Relaxed structures: Fm-3m LiF(100) on Pnma SrSnO3(010)

4 cells of LiF(100) on 1 of SrSnO3(010), with [01-1] along [001]; the film is strained by +1.9% and +1.9% in the plane and −1.0% along its normal. The learned potential PET-MAD placed the film on the substrate, for up to three pairs of terminations. DFT then relaxed up to 6 Å on each side of the interface, with the rest of the substrate held and the rest of the film rigid, and the same atoms of each slab alone.

The interface (36 F, 36 Li, 30 O, 10 Sn and 10 Sr atoms), relaxed in r2SCAN+rVV10:
122
Lattice="5.7181 0 0 0 5.7189 0 0 0 50.4" pbc="T T F"
O 0.296 0.087 7.089
O 2.564 2.946 7.09
Sr 0.093 2.667 7.265
Sr 2.773 5.524 7.265
O 4.036 1.17 8.889
O 4.541 4.031 8.886
Sn 2.87 2.846 9.103
Sn 5.71 5.705 9.102
O 1.186 1.665 9.382
O 1.673 4.523 9.38
O 3.232 2.777 11.132
O 5.347 5.635 11.132
Sr 2.837 0.162 11.16
Sr 0.024 3.024 11.16
O 1.242 1.615 12.871
O 1.617 4.475 12.871
Sn 0 0 13.154
Sn 2.859 2.859 13.154
O 4.101 1.244 13.436
O 4.476 4.103 13.436
O 0.38 0.071 15.174
Sr 5.689 2.712 15.174
O 2.479 2.93 15.174
Sr 2.888 5.571 15.174
O 4.101 1.244 16.912
O 4.476 4.103 16.912
Sn 0 0 17.194
Sn 2.859 2.859 17.194
O 1.242 1.615 17.476
O 1.617 4.475 17.476
Sr 2.83 0.148 19.214
O 3.24 2.789 19.214
Sr 0.029 3.007 19.214
O 5.338 5.648 19.214
O 1.231 1.628 20.96
O 1.628 4.487 20.961
Sn 5.71 0.005 21.223
Sn 2.867 2.865 21.223
O 4.08 1.224 21.522
O 4.496 4.083 21.523
O 0.343 0.04 23.231
O 2.515 2.897 23.231
Sr 5.701 2.768 23.339
Sr 2.876 5.627 23.338
O 4.266 1.377 25.113
O 4.31 4.237 25.111
Sn 2.829 2.823 25.214
Sn 0.029 5.683 25.214
O 1.406 1.421 25.461
O 1.451 4.28 25.46
F 2.913 2.832 27.404
F 5.663 5.692 27.404
Li 1.416 1.413 27.457
Li 4.281 1.396 27.524
Li 1.437 4.27 27.457
Li 4.291 4.258 27.525
F 5.686 2.835 27.643
F 2.891 5.694 27.642
F 1.428 1.405 29.499
F 4.288 1.405 29.521
Li 0 2.835 29.5
F 1.429 4.265 29.499
F 4.288 4.264 29.522
Li 2.853 5.695 29.499
Li 2.856 2.834 29.556
Li 5.717 5.693 29.557
Li 1.427 1.406 31.482
Li 4.286 1.405 31.484
F 0.002 2.836 31.487
F 2.856 2.835 31.486
Li 1.426 4.265 31.482
Li 4.285 4.265 31.484
F 0.002 5.695 31.486
F 2.856 5.695 31.487
F 1.428 1.406 33.452
F 4.287 1.406 33.452
Li 2.858 2.836 33.452
Li 5.717 2.836 33.452
F 1.428 4.266 33.452
F 4.287 4.266 33.452
Li 2.858 5.696 33.452
Li 5.717 5.696 33.452
Li 1.428 1.406 35.415
Li 4.287 1.406 35.415
F 2.858 2.836 35.415
F 5.717 2.836 35.415
Li 1.428 4.266 35.415
Li 4.287 4.266 35.415
F 2.858 5.696 35.415
F 5.717 5.696 35.415
F 1.428 1.406 37.378
F 4.287 1.406 37.378
Li 2.858 2.836 37.378
Li 5.717 2.836 37.378
F 1.428 4.266 37.378
F 4.287 4.266 37.378
Li 2.858 5.696 37.378
Li 5.717 5.696 37.378
Li 1.428 1.406 39.341
Li 4.287 1.406 39.341
F 2.858 2.836 39.341
F 5.717 2.836 39.341
Li 1.428 4.266 39.341
Li 4.287 4.266 39.341
F 2.858 5.696 39.341
F 5.717 5.696 39.341
F 1.43 1.405 41.307
F 4.289 1.405 41.307
Li 0.004 2.839 41.319
Li 2.863 2.839 41.319
F 1.43 4.265 41.307
F 4.289 4.265 41.307
Li 0.004 5.698 41.319
Li 2.863 5.698 41.319
Li 1.429 1.405 43.233
Li 4.288 1.405 43.233
Li 1.429 4.264 43.233
Li 4.288 4.264 43.233
F 0.003 2.835 43.313
F 2.862 2.835 43.313
F 0.003 5.695 43.313
F 2.862 5.695 43.313

The strained slab of Fm-3m LiF(100) alone (36 F and 36 Li atoms), relaxed in r2SCAN+rVV10:
72
Lattice="5.7181 0 0 0 5.7189 0 0 0 28.8" pbc="T T F"
F 0.001 2.839 6.517
F 2.86 2.838 6.517
F 0.001 5.699 6.518
F 2.86 5.697 6.517
Li 1.427 1.408 6.578
Li 4.286 1.407 6.576
Li 1.426 4.268 6.576
Li 4.285 4.265 6.578
F 1.43 1.41 8.509
F 4.289 1.409 8.509
Li 2.856 2.837 8.493
Li 5.717 2.839 8.494
F 1.431 4.268 8.509
F 4.289 4.269 8.509
Li 2.858 5.695 8.493
Li 5.715 5.698 8.494
Li 1.425 1.407 10.472
Li 4.282 1.411 10.472
F 0 2.839 10.469
F 2.859 2.84 10.469
Li 1.428 4.269 10.472
Li 4.286 4.268 10.472
F 0 5.699 10.469
F 2.858 5.699 10.469
F 1.428 1.41 12.439
F 4.287 1.41 12.439
Li 2.857 2.84 12.439
Li 5.716 2.84 12.439
F 1.428 4.27 12.439
F 4.287 4.27 12.439
Li 2.857 5.699 12.439
Li 5.716 5.699 12.439
Li 1.428 1.41 14.402
Li 4.287 1.41 14.402
F 2.857 2.84 14.402
F 5.716 2.84 14.402
Li 1.428 4.27 14.402
Li 4.287 4.27 14.402
F 2.857 5.699 14.402
F 5.716 5.699 14.402
F 1.428 1.41 16.365
F 4.287 1.41 16.365
Li 2.857 2.84 16.365
Li 5.716 2.84 16.365
F 1.428 4.27 16.365
F 4.287 4.27 16.365
Li 2.857 5.699 16.365
Li 5.716 5.699 16.365
Li 1.428 1.41 18.328
Li 4.287 1.41 18.328
F 2.857 2.84 18.328
F 5.716 2.84 18.328
Li 1.428 4.27 18.328
Li 4.287 4.27 18.328
F 2.857 5.699 18.328
F 5.716 5.699 18.328
F 1.43 1.409 20.294
F 4.289 1.409 20.294
Li 0.003 2.843 20.307
Li 2.862 2.843 20.307
F 1.43 4.269 20.294
F 4.289 4.269 20.294
Li 0.003 5.702 20.307
Li 2.862 5.702 20.307
Li 1.429 1.409 22.22
Li 4.288 1.409 22.22
Li 1.429 4.268 22.22
Li 4.288 4.268 22.22
F 0.003 2.839 22.3
F 2.862 2.839 22.3
F 0.003 5.699 22.3
F 2.862 5.699 22.3

The interface (36 F, 36 Li, 30 O, 10 Sn and 10 Sr atoms), relaxed in r2SCAN+rVV10:
122
Lattice="5.7181 0 0 0 5.7189 0 0 0 50.4" pbc="T T F"
O 1.213 1.623 6.897
O 1.645 4.479 6.911
Sn 2.814 2.834 7.149
Sn 0.049 5.696 7.152
O 4.166 1.301 7.351
O 4.414 4.16 7.351
O 0.363 0.06 9.148
Sr 5.685 2.729 9.074
O 2.499 2.912 9.146
Sr 2.895 5.586 9.074
O 4.093 1.233 10.868
O 4.484 4.094 10.865
Sn 5.715 0 11.159
Sn 2.863 2.859 11.16
O 1.242 1.615 11.435
O 1.617 4.475 11.435
Sr 2.83 0.148 13.174
O 3.24 2.789 13.174
Sr 0.029 3.007 13.174
O 5.338 5.648 13.174
O 1.242 1.615 14.912
O 1.617 4.475 14.912
Sn 0 0 15.194
Sn 2.859 2.859 15.194
O 4.101 1.244 15.476
O 4.476 4.103 15.476
O 0.38 0.071 17.214
Sr 5.689 2.712 17.214
O 2.479 2.93 17.214
Sr 2.888 5.571 17.214
O 4.101 1.244 18.952
O 4.476 4.103 18.952
Sn 0 0 19.234
Sn 2.859 2.859 19.234
O 1.242 1.615 19.516
O 1.617 4.475 19.516
Sr 2.837 0.158 21.231
Sr 0.022 3.018 21.232
O 3.23 2.779 21.253
O 5.348 5.638 21.253
O 1.192 1.66 23.005
O 1.669 4.52 23.004
Sn 2.864 2.846 23.28
Sn 5.714 5.705 23.28
O 4.046 1.182 23.507
O 4.533 4.04 23.506
Sr 0.053 2.648 25.143
Sr 2.802 5.511 25.142
O 0.303 0.101 25.284
O 2.559 2.962 25.284
Li 0.059 0.13 27.193
Li 2.815 2.974 27.191
F 4.365 1.688 27.507
F 4.25 4.54 27.52
F 1.453 1.609 27.675
F 1.443 4.478 27.676
Li 2.873 0.234 27.963
Li 5.706 3.127 27.96
F 2.891 0.214 29.74
F 5.715 0.203 29.711
Li 1.435 1.637 29.682
Li 4.317 1.643 29.716
F 0 3.075 29.738
F 2.893 3.063 29.711
Li 1.451 4.494 29.689
Li 4.287 4.504 29.721
Li 0.015 0.207 31.666
Li 2.872 0.211 31.705
F 1.444 1.639 31.675
F 4.306 1.639 31.686
Li 0.016 3.07 31.704
Li 2.873 3.064 31.667
F 1.447 4.498 31.676
F 4.302 4.498 31.687
F 0.015 0.209 33.651
F 2.874 0.209 33.651
Li 1.445 1.638 33.651
Li 4.304 1.638 33.651
F 0.015 3.068 33.651
F 2.874 3.068 33.651
Li 1.445 4.498 33.651
Li 4.304 4.498 33.651
Li 0.015 0.209 35.614
Li 2.874 0.209 35.614
F 1.445 1.638 35.614
F 4.304 1.638 35.614
Li 0.015 3.068 35.614
Li 2.874 3.068 35.614
F 1.445 4.498 35.614
F 4.304 4.498 35.614
F 0.015 0.209 37.577
F 2.874 0.209 37.577
Li 1.445 1.638 37.577
Li 4.304 1.638 37.577
F 0.015 3.068 37.577
F 2.874 3.068 37.577
Li 1.445 4.498 37.577
Li 4.304 4.498 37.577
Li 0.015 0.209 39.54
Li 2.874 0.209 39.54
F 1.445 1.638 39.54
F 4.304 1.638 39.54
Li 0.015 3.068 39.54
Li 2.874 3.068 39.54
F 1.445 4.498 39.54
F 4.304 4.498 39.54
F 0.018 0.208 41.506
F 2.877 0.208 41.506
Li 1.45 1.641 41.518
Li 4.309 1.641 41.518
F 0.018 3.067 41.506
F 2.877 3.067 41.506
Li 1.45 4.5 41.518
Li 4.309 4.5 41.518
Li 0.016 0.207 43.432
Li 2.875 0.207 43.432
Li 0.016 3.066 43.432
Li 2.875 3.066 43.432
F 1.45 1.638 43.512
F 4.309 1.638 43.512
F 1.45 4.497 43.512
F 4.309 4.497 43.512
